Relaxed structures: amorphous Sn44Ga30In26 oxide

A learned potential made each cell by melting and quenching, and DFT then relaxed it at 0 K.

A cell of the glass, with its volume free (Ga11In9O62Sn16), relaxed in r2SCAN+rVV10:
98
Lattice="10.6781 0 0 0 10.6781 0 0 0 10.6781" pbc="T T T"
O 5.304 1.065 0.125
In 4.606 3.003 0.388
O 0.564 6.566 0.387
Sn 2.342 7.342 0.356
O 8.481 1.799 0.453
O 2.105 1.021 0.563
Sn 3.742 10.533 0.609
O 2.743 4.028 0.688
O 7.743 4.782 0.675
O 4.168 7.26 0.974
O 9.042 7.591 0.981
Sn 9.225 3.587 1.101
Ga 7.314 8.208 1.073
Ga 8.439 0.133 1.327
O 0.376 2.879 1.444
O 10.28 10.363 1.408
O 5.436 4.257 1.975
Sn 5.072 6.127 2.215
O 3.953 2.16 2.304
Sn 2.138 3.244 2.443
O 1.826 8.02 2.353
O 7.27 9.755 2.442
O 4.233 9.862 2.405
In 10.498 7.453 2.455
O 6.691 7.146 2.559
O 8.752 3.818 3.04
O 6.687 1.792 3.162
In 0.398 0.054 3.288
O 1.278 4.92 3.304
O 1.557 1.754 3.619
Sn 5.822 10.597 3.555
Sn 5.238 3.133 3.679
O 3.866 6.545 3.732
O 9.06 0.583 3.771
O 9.61 6.182 3.76
Sn 3.124 8.5 3.849
O 10.145 8.92 3.947
Ga 8.422 2.295 4.09
In 7.651 6.328 4.241
O 3.387 3.757 4.264
Ga 10.332 4.566 4.287
O 2.15 10.128 4.435
O 6.136 4.837 4.617
O 4.865 9.142 4.675
Ga 2.861 1.151 4.756
O 4.705 1.33 4.779
O 10.159 2.796 4.776
Sn 2.499 5.443 4.935
Sn 8.813 9.681 5.217
O 2.086 7.435 5.328
O 6.934 10.507 5.412
O 7.314 7.999 5.488
O 7.472 2.736 5.642
O 0.705 4.974 5.88
Ga 0.243 1.986 6.213
O 8.418 5.649 6.233
Ga 5.736 9.067 6.337
O 10.14 0.287 6.378
O 2.099 1.68 6.388
In 6.185 1.47 6.636
Sn 6.841 4.437 6.581
O 3.314 5.557 6.802
O 5.123 3.344 6.885
O 9.391 8.603 6.865
O 4.308 8.094 7.161
Ga 8.029 7.33 7.257
O 4.933 0.03 7.403
O 10.117 3.089 7.43
Sn 2.39 7.469 7.362
O 1.792 9.458 7.617
O 6.292 6.108 7.835
Ga 10.596 9.731 7.753
In 2.961 0.487 7.914
Sn 0.022 4.951 7.857
O 6.727 8.68 7.991
O 7.591 0.943 8.125
Sn 3.721 4.077 8.145
O 0.622 6.842 8.143
O 7.57 3.754 8.382
O 1.773 4.235 8.611
O 8.837 6.406 8.843
O 3.381 2.219 9.035
In 9.003 2.17 8.954
Sn 5.144 7.628 8.955
O 0.324 1.045 9.173
O 3.22 6.911 9.212
In 6.384 10.536 9.336
O 10.329 9.177 9.506
O 5.069 4.495 9.639
Sn 7.127 5.28 9.592
O 10.06 3.89 9.862
O 4.714 9.384 9.884
Ga 9.937 7.43 9.985
In 1.355 2.818 10.125
O 6.435 7.052 10.414
O 2.184 9.292 10.629
Ga 0.665 10.463 10.566
O 7.707 9.711 10.663

A cell of the glass, with its volume free (Ga12In10O65Sn16), relaxed in r2SCAN+rVV10:
103
Lattice="10.9641 0 0 0 10.9641 0 0 0 10.9641" pbc="T T T"
O 1.244 0.077 0.058
O 4.554 3.818 0.11
O 8.561 7.599 0.199
O 5.322 1.213 0.332
O 7.599 3.574 0.327
Ga 3.322 1.092 0.451
O 10.62 2.44 0.592
Sn 5.286 10.13 0.557
In 8.715 1.726 0.707
Sn 0.24 4.385 0.931
In 7.814 5.643 0.942
O 9.213 10.648 0.922
O 4.852 8.301 1.193
O 3.457 6.087 1.321
Ga 8.179 9.044 1.323
Sn 0.051 9.873 1.412
O 2.708 2.536 1.526
O 3.76 10.907 1.862
Sn 3.952 4.155 1.952
O 0.816 6.006 2.074
O 1.752 8.975 2.147
Ga 2.255 7.22 2.233
O 6.691 10.167 2.156
O 9.72 8.661 2.518
O 7.793 1.993 2.555
O 7.354 7.568 2.55
O 0.667 0.357 2.755
Ga 1.393 2.088 2.76
O 8.607 5.162 2.832
O 0.373 3.606 2.87
O 5.674 4.388 2.953
In 5.706 8.461 3.441
Sn 2.528 10.512 3.45
Sn 9.023 7.076 3.631
Sn 7.1 0.505 3.706
O 2.997 4.422 3.672
Sn 7.499 3.637 3.815
Sn 1.073 5.213 4.041
O 3.861 9.156 4.046
O 2.547 1.507 4.092
O 2.378 6.874 4.092
O 8.916 0.127 4.59
O 10.62 6.497 4.656
O 6.378 2.023 4.766
O 9.16 3.125 4.859
In 4.739 5.209 4.917
O 6.583 9.927 4.861
Ga 9.939 1.573 5.096
O 5.339 7.215 5.092
O 6.89 4.888 5.233
O 1.649 9.793 5.155
O 8.452 7.793 5.407
Sn 2.82 8.173 5.597
O 1.023 4.171 5.704
In 2.395 2.585 5.945
O 0.401 1.227 6.126
O 4.205 3.683 6.099
Sn 8.255 9.71 6.065
O 3.655 1.102 6.644
Ga 0.709 10.401 6.635
O 10.139 9.437 6.66
In 5.537 2.232 6.758
O 3.586 6.634 6.805
In 10.217 7.274 6.784
Ga 7.681 4.934 6.888
O 4.041 9.225 6.945
O 9.451 5.293 7.008
O 1.327 7.804 6.954
Sn 5.391 7.665 7.142
O 8.29 0.331 7.452
O 7.431 3.161 7.452
O 7.012 9.04 7.555
In 0.141 4.312 7.682
O 6.687 6.228 7.726
O 1.898 3.231 7.981
Ga 8.607 1.999 8.187
Sn 3.739 10.847 8.165
O 5.616 0.577 8.276
Ga 2.266 6.796 8.318
O 1.665 10.467 8.283
O 10.265 2.56 8.59
O 9.264 7.612 8.644
O 5.11 3.23 8.658
O 0.58 6.084 8.792
Ga 7.09 10.599 8.785
O 5.254 8.031 9.145
O 3.546 5.673 9.238
Sn 3.275 3.744 9.365
In 7.328 7.53 9.395
O 2.967 1.706 9.698
O 7.722 1.414 9.774
In 0.839 1.879 9.818
O 2.629 7.879 9.838
Ga 1.778 9.504 9.986
Ga 10.298 7.076 10.067
O 3.709 10.272 10.152
Sn 6.126 2.75 10.269
O 6.963 9.697 10.426
O 1.538 3.921 10.489
Sn 4.391 6.946 10.62
O 6.239 6.105 10.7
O 0.227 8.619 10.726
O 9.834 5.432 10.96

A cell of the glass, with its volume free (Ga11In9O62Sn16), relaxed in r2SCAN+rVV10:
98
Lattice="10.7081 0 0 0 10.7081 0 0 0 10.7081" pbc="T T T"
O 2.107 1.75 0.182
Sn 3.149 3.479 0.211
O 4.629 10.42 0.224
O 6.459 7.664 0.367
O 1.418 9.704 0.441
O 9.899 0.599 0.627
O 9.318 6.02 0.791
Sn 0.278 2.349 0.905
O 3.899 5.153 1.042
O 1.229 4.233 1.098
O 8.148 3.139 1.214
O 6.844 0.51 1.328
O 1.246 6.9 1.367
O 4.599 2.537 1.521
O 6.357 5.342 1.505
Ga 8.569 10.222 1.805
Ga 8.181 4.991 1.865
O 9.554 8.611 2.017
Sn 4.771 0.502 2.083
Sn 0.9 8.763 2.11
Ga 7.333 2.09 2.506
In 6.12 7.486 2.543
Sn 0.521 5.444 2.568
Sn 4.982 4.452 2.726
O 0.743 2.364 2.817
O 4.84 9.143 2.81
O 8.674 0.913 3.1
O 9.566 4.454 3.063
O 7.803 6.431 3.341
O 7.479 9.177 3.354
O 0.311 10.245 3.421
O 3.389 0.491 3.533
O 6.761 3.613 3.45
O 6.041 1.112 3.638
O 2.094 8.356 3.691
Ga 8.885 7.847 3.781
O 5.044 6.195 3.927
O 10.608 7.022 3.894
Sn 10.38 1.367 4.053
O 3.882 3.541 4.069
O 1.579 5.134 4.248
Sn 3.615 9.344 4.445
Ga 6.813 10.393 4.597
In 8.143 4.423 4.769
In 4.479 1.762 5.048
O 9.24 2.593 5.219
In 0.524 9.182 5.22
Ga 2.553 3.976 5.371
O 9.233 8.54 5.538
O 5.114 10.267 5.555
O 2.458 2.137 5.682
Sn 0.441 5.998 5.733
O 10.694 0.487 5.869
O 9.267 5.665 5.954
Sn 5.249 6.286 6.049
O 2.367 9.968 6.047
O 7.831 0.11 6.064
O 3.876 7.882 6.063
O 6.774 5.068 6.249
O 6.454 8.072 6.242
O 3.683 5.018 6.459
O 5.594 2.346 6.616
O 0.989 7.683 6.592
O 1.166 4.416 6.703
Sn 9.144 1.493 6.952
Sn 1.783 0.933 7.094
Sn 8.084 9.026 7.143
Ga 5.109 9.144 7.143
Ga 2.509 8.187 7.548
O 0.282 2.048 7.818
O 8.393 3.105 7.824
In 8.245 5.412 7.76
O 9.175 10.498 8.231
Ga 5.017 2.321 8.289
Ga 3.352 5.277 8.285
O 4.966 6.34 8.276
O 6.463 9.74 8.298
O 3.373 1.352 8.366
Ga 0.397 3.794 8.437
O 8.135 7.467 8.404
O 3.761 9.243 8.4
O 1.235 10.207 8.522
O 10.236 5.423 8.622
O 2.339 6.818 8.8
O 2.037 4.298 9.323
O 4.535 3.833 9.366
O 6.404 1.684 9.462
O 7.426 5.114 9.659
Sn 10.399 10.032 9.829
In 8.004 3.087 9.873
O 10.287 8.06 9.915
In 2.877 10.594 9.859
O 10.127 3.084 10.02
In 0.765 6.269 10.081
Sn 6.493 10.502 10.116
In 5.543 5.8 10.245
Sn 8.398 7.437 10.416
O 8.225 9.55 10.625
